Relaxed point defects in YHf3N4 (P63/mmc)

Each is one defect in a periodic cell, named by the atoms that it adds and removes. Nearby atoms may have rearranged, and its site needn't be the most stable one. Unless it was free, the lattice is the bulk crystal's, which may come from another functional.

Au in place of one Y atom (AuHf42N56Y13), relaxed in r2SCAN:
112
Lattice="6.4849 5.6161 0 1.6212 -8.4242 0 -14.5911 -8.4242 -21.4892" pbc="T T T"
N -11.346 -12.159 -20.211
N -8.1 -12.158 -20.219
N -12.962 -9.371 -20.211
N -9.737 -9.363 -20.21
N -6.485 -9.359 -20.214
N -11.36 -6.553 -20.22
N -8.099 -6.562 -20.22
Hf -9.686 -13.078 -18.906
Hf -11.347 -10.295 -18.873
Hf -8.078 -10.28 -18.878
Hf -4.89 -10.284 -18.878
Hf -9.769 -7.468 -18.907
Hf -6.482 -7.522 -18.878
Hf -8.103 -4.728 -18.906
N -6.476 -11.303 -17.798
N -8.167 -8.392 -17.798
N -4.802 -8.387 -17.797
N -9.708 -11.221 -17.682
N -11.363 -8.417 -17.68
N -9.724 -5.618 -17.678
N -6.48 -5.637 -17.681
Y -8.053 -12.125 -16.13
Y -9.674 -9.341 -16.129
Y -3.306 -9.337 -16.131
Y -8.089 -6.62 -16.131
Y -4.867 -6.609 -16.129
Y -6.525 -3.713 -16.128
Au -6.484 -9.363 -15.763
N -9.724 -5.619 -14.561
N -6.479 -5.643 -14.564
N -3.219 -5.6 -14.565
N -4.885 -2.798 -14.563
N -4.754 -8.358 -14.451
N -6.476 -11.362 -14.45
N -8.22 -8.363 -14.447
Hf -4.862 -4.68 -13.367
Hf -4.874 -10.294 -13.346
Hf -6.48 -7.502 -13.349
Hf -3.186 -7.449 -13.331
Hf -8.1 -4.746 -13.329
Hf -1.611 -4.673 -13.348
Hf -3.302 -1.841 -13.328
N -6.486 -9.359 -12.046
N -3.262 -9.361 -12.022
N -4.866 -6.546 -12.034
N -1.614 -6.535 -12.024
N -3.247 -3.751 -12.034
N -6.477 -3.745 -12.035
N -1.608 -0.952 -12.023
Hf -4.856 -8.427 -10.743
Hf -1.621 -8.425 -10.733
Hf -6.481 -5.606 -10.726
Hf -3.25 -5.616 -10.726
Hf -0.005 -5.621 -10.744
Hf -4.86 -2.815 -10.724
Hf -1.623 -2.803 -10.743
N -4.867 -10.292 -9.441
N -3.243 -7.485 -9.434
N 0 -7.492 -9.433
N -4.864 -4.681 -9.44
N -1.619 -4.679 -9.44
N -3.245 -1.872 -9.432
N -0.003 -1.875 -9.442
Hf -3.246 -9.357 -8.121
Hf -1.62 -6.553 -8.121
Hf 1.622 -6.551 -8.125
Hf -3.247 -3.748 -8.124
Hf -0.002 -3.744 -8.114
Hf -1.626 -0.937 -8.12
Hf 1.616 -0.932 -8.123
N -1.623 -8.424 -6.938
N -3.244 -5.618 -6.937
N -0.005 -5.614 -6.939
N 3.241 -5.612 -6.936
N -1.623 -2.806 -6.942
N 1.619 -2.809 -6.94
N -0.006 -0.001 -6.936
Y -0.003 -7.485 -5.374
Y -1.625 -4.677 -5.373
Y 1.619 -4.681 -5.373
Y -3.246 -1.872 -5.374
Y 0 -1.872 -5.373
Y 3.239 -1.87 -5.375
Y 1.617 0.936 -5.372
N -0.003 -5.615 -3.81
N 3.24 -5.615 -3.811
N -1.623 -2.806 -3.811
N 1.618 -2.809 -3.811
N 4.863 -2.808 -3.81
N -0.003 0 -3.811
N 3.24 0.002 -3.812
Hf 1.62 -6.551 -2.63
Hf -0.003 -3.743 -2.631
Hf 3.241 -3.743 -2.63
Hf -1.62 -0.936 -2.629
Hf 1.621 -0.934 -2.63
Hf 4.862 -0.935 -2.631
Hf 3.244 1.874 -2.627
N 1.622 -4.684 -1.306
N 4.862 -4.675 -1.312
N 0.003 -1.872 -1.312
N 3.242 -1.872 -1.305
N 6.489 -1.87 -1.308
N 1.618 0.939 -1.307
N 4.862 0.933 -1.312
Hf 3.253 -5.616 -0.01
Hf 1.625 -2.811 -0.018
Hf 4.866 -2.804 -0.019
Hf -0.002 -0.009 -0.009
Hf 3.238 -0.001 -0.019
Hf 6.477 0.007 -0.011
Hf 4.864 2.808 -0.019

Au in place of one Hf atom (AuHf41N56Y14), relaxed in r2SCAN:
112
Lattice="6.4849 5.6161 0 1.6212 -8.4242 0 -14.5911 -8.4242 -21.4892" pbc="T T T"
Au -6.492 -11.235 -21.024
N -8.306 -12.293 -20.16
N -11.348 -12.165 -20.207
N -12.759 -9.467 -20.166
N -9.717 -9.367 -20.205
N -6.489 -9.127 -20.161
N -11.357 -6.553 -20.204
N -8.098 -6.543 -20.205
Hf -8.112 -10.286 -18.856
Hf -4.85 -10.292 -18.857
Hf -9.726 -7.488 -18.895
Hf -8.109 -4.691 -18.854
Hf -9.755 -13.132 -18.81
Hf -11.308 -10.309 -18.812
Hf -6.49 -7.447 -18.812
N -9.691 -11.24 -17.67
N -6.48 -11.232 -17.697
N -11.351 -8.419 -17.682
N -8.104 -8.431 -17.681
N -4.885 -8.448 -17.669
N -9.713 -5.614 -17.681
N -6.489 -5.582 -17.669
Y -8.1 -12.169 -16.117
Y -9.722 -9.354 -16.101
Y -6.485 -9.364 -16.116
Y -3.233 -9.362 -16.102
Y -8.106 -6.555 -16.102
Y -4.859 -6.553 -16.1
Y -6.48 -3.738 -16.116
N -6.48 -11.232 -14.538
N -8.103 -8.423 -14.543
N -4.859 -8.425 -14.54
N -9.721 -5.616 -14.542
N -6.483 -5.615 -14.54
N -3.239 -5.614 -14.54
N -4.861 -2.807 -14.542
Hf -4.862 -10.293 -13.359
Hf -6.484 -7.49 -13.359
Hf -3.234 -7.486 -13.359
Hf -8.104 -4.678 -13.358
Hf -4.861 -4.676 -13.36
Hf -1.616 -4.679 -13.358
Hf -3.24 -1.872 -13.354
N -6.481 -9.36 -12.038
N -3.241 -9.358 -12.039
N -4.862 -6.55 -12.041
N -1.62 -6.553 -12.039
N -6.482 -3.744 -12.039
N -3.241 -3.743 -12.039
N -1.616 -0.934 -12.04
Hf -4.861 -8.422 -10.745
Hf -1.615 -8.425 -10.745
Hf -6.481 -5.616 -10.741
Hf -3.24 -5.613 -10.744
Hf 0 -5.615 -10.747
Hf -4.863 -2.806 -10.743
Hf -1.62 -2.808 -10.745
N -4.862 -10.295 -9.452
N -3.24 -7.487 -9.453
N 0.001 -7.484 -9.453
N -4.861 -4.679 -9.453
N -3.242 -1.872 -9.451
N 0.001 -1.871 -9.453
N -1.618 -4.68 -9.45
Hf -3.241 -9.358 -8.132
Hf -1.62 -6.554 -8.132
Hf 1.623 -6.554 -8.136
Hf -4.866 -6.55 -8.133
Hf -3.245 -3.743 -8.133
Hf 0.003 -3.74 -8.134
Hf -1.618 -0.936 -8.136
N -3.242 -5.614 -6.951
N 0.002 -5.616 -6.95
N -1.62 -8.422 -6.946
N 3.242 -5.614 -6.947
N -1.621 -2.805 -6.95
N 1.622 -2.807 -6.946
N 0 0.002 -6.949
Y -0.002 -7.492 -5.373
Y -1.621 -4.678 -5.389
Y 1.625 -4.682 -5.386
Y -3.241 -1.865 -5.385
Y 0.005 -1.867 -5.374
Y 3.235 -1.871 -5.386
Y 1.619 0.939 -5.371
N 0.006 -5.643 -3.838
N 3.24 -5.614 -3.817
N -1.598 -2.787 -3.836
N 1.623 -2.805 -3.817
N 4.866 -2.808 -3.817
N 0 0.002 -3.811
N 3.215 0.012 -3.836
Hf 0.006 -3.78 -2.68
Hf 4.831 -0.918 -2.681
Hf 3.274 1.897 -2.681
Hf 1.619 -6.573 -2.595
Hf 3.246 -3.743 -2.63
Hf -1.597 -0.926 -2.596
Hf 1.605 -0.917 -2.595
N 0.009 -1.976 -1.373
N 6.394 -1.822 -1.371
N 1.715 0.995 -1.371
N 1.622 -4.666 -1.296
N 4.858 -4.683 -1.297
N 3.252 -1.876 -1.296
N 4.868 0.936 -1.305
Hf 3.25 -5.648 -0.015
Hf 1.592 -2.793 -0.017
Hf 4.894 -2.786 -0.019
Hf 3.227 -0.003 -0.026
Hf 6.504 -0.012 -0.026
Hf 4.869 2.83 -0.026

Au in place of one N atom (AuHf42N55Y14), relaxed in r2SCAN:
112
Lattice="6.4849 5.6161 0 1.6212 -8.4242 0 -14.5911 -8.4242 -21.4892" pbc="T T T"
N -8.117 -12.173 -20.256
N -12.957 -9.368 -20.254
N -9.777 -9.34 -20.27
N -6.485 -9.344 -20.254
N -8.095 -6.61 -20.272
N -11.303 -6.512 -20.269
N -11.347 -12.17 -20.238
Hf -8.248 -10.22 -19.038
Hf -12.829 -7.405 -19.042
Hf -8.099 -4.843 -19.038
Hf -9.697 -13.071 -18.879
Hf -11.386 -10.286 -18.88
Hf -9.724 -7.488 -18.887
Hf -6.466 -7.525 -18.878
N -9.77 -11.229 -17.702
N -11.3 -8.442 -17.703
N -8.11 -8.374 -17.703
N -4.834 -8.383 -17.703
N -6.457 -5.658 -17.702
N -9.761 -5.647 -17.703
Au -6.48 -11.231 -17.485
Y -9.652 -9.374 -16.139
Y -3.288 -9.412 -16.142
Y -4.859 -6.552 -16.113
Y -8.125 -6.481 -16.138
Y -8.283 -12.277 -15.957
Y -6.487 -9.145 -15.957
Y -6.292 -3.846 -15.957
N -6.482 -11.232 -14.455
N -8.127 -8.403 -14.498
N -4.843 -8.42 -14.489
N -9.726 -5.646 -14.498
N -6.486 -5.631 -14.488
N -3.249 -5.6 -14.49
N -4.832 -2.794 -14.499
Hf -4.868 -10.302 -13.322
Hf -6.483 -7.453 -13.293
Hf -3.267 -7.504 -13.295
Hf -8.105 -4.666 -13.32
Hf -4.83 -4.695 -13.292
Hf -1.606 -4.682 -13.319
Hf -3.24 -1.87 -13.332
N -6.479 -9.361 -11.994
N -3.239 -9.366 -11.995
N -4.861 -6.552 -11.988
N -1.619 -6.548 -11.994
N -6.485 -3.741 -11.994
N -3.232 -3.736 -11.997
N -1.627 -0.932 -11.998
Hf -4.862 -8.417 -10.718
Hf -1.608 -8.423 -10.709
Hf -6.479 -5.617 -10.717
Hf -3.248 -5.613 -10.716
Hf 0 -5.617 -10.695
Hf -4.863 -2.801 -10.709
Hf -1.623 -2.812 -10.707
N -4.862 -10.288 -9.427
N -3.237 -7.49 -9.428
N 0.005 -7.488 -9.425
N -4.864 -4.675 -9.425
N -1.62 -4.682 -9.424
N -3.243 -1.872 -9.429
N 0.003 -1.874 -9.426
Hf -3.24 -9.363 -8.116
Hf 1.622 -6.557 -8.115
Hf -1.62 -6.547 -8.11
Hf -3.237 -3.742 -8.115
Hf 0.005 -3.744 -8.111
Hf -1.624 -0.932 -8.12
Hf 1.621 -0.935 -8.112
N -1.622 -8.422 -6.934
N -3.245 -5.614 -6.935
N 0.002 -5.615 -6.935
N 3.243 -5.615 -6.934
N -1.619 -2.806 -6.935
N 1.624 -2.804 -6.932
N 0.002 -0.002 -6.931
Y 0.002 -7.486 -5.379
Y -1.621 -4.679 -5.379
Y 1.623 -4.679 -5.38
Y -3.243 -1.869 -5.38
Y -0.003 -1.871 -5.381
Y 3.244 -1.872 -5.382
Y 1.621 0.937 -5.379
N -0.003 -5.614 -3.829
N 3.24 -5.612 -3.826
N -1.619 -2.809 -3.828
N 1.622 -2.804 -3.825
N 4.865 -2.809 -3.826
N 0.003 0 -3.837
N 3.242 0.002 -3.83
Hf 1.618 -6.56 -2.653
Hf 0.007 -3.747 -2.657
Hf -1.611 -0.935 -2.652
Hf 4.859 -0.936 -2.656
Hf 3.244 1.88 -2.657
Hf 3.245 -3.744 -2.646
Hf 1.619 -0.926 -2.65
N 1.623 -4.674 -1.339
N 4.862 -4.678 -1.34
N -0.002 -1.875 -1.335
N 3.248 -1.875 -1.341
N 6.485 -1.868 -1.336
N 1.628 0.935 -1.336
N 4.866 0.937 -1.342
Hf 3.227 -5.619 -0.051
Hf 1.631 -2.789 -0.045
Hf 4.875 -2.821 -0.048
Hf 0.003 0.001 -0.014
Hf 3.24 -0.021 -0.044
Hf 6.506 0.01 -0.046
Hf 4.846 2.822 -0.047
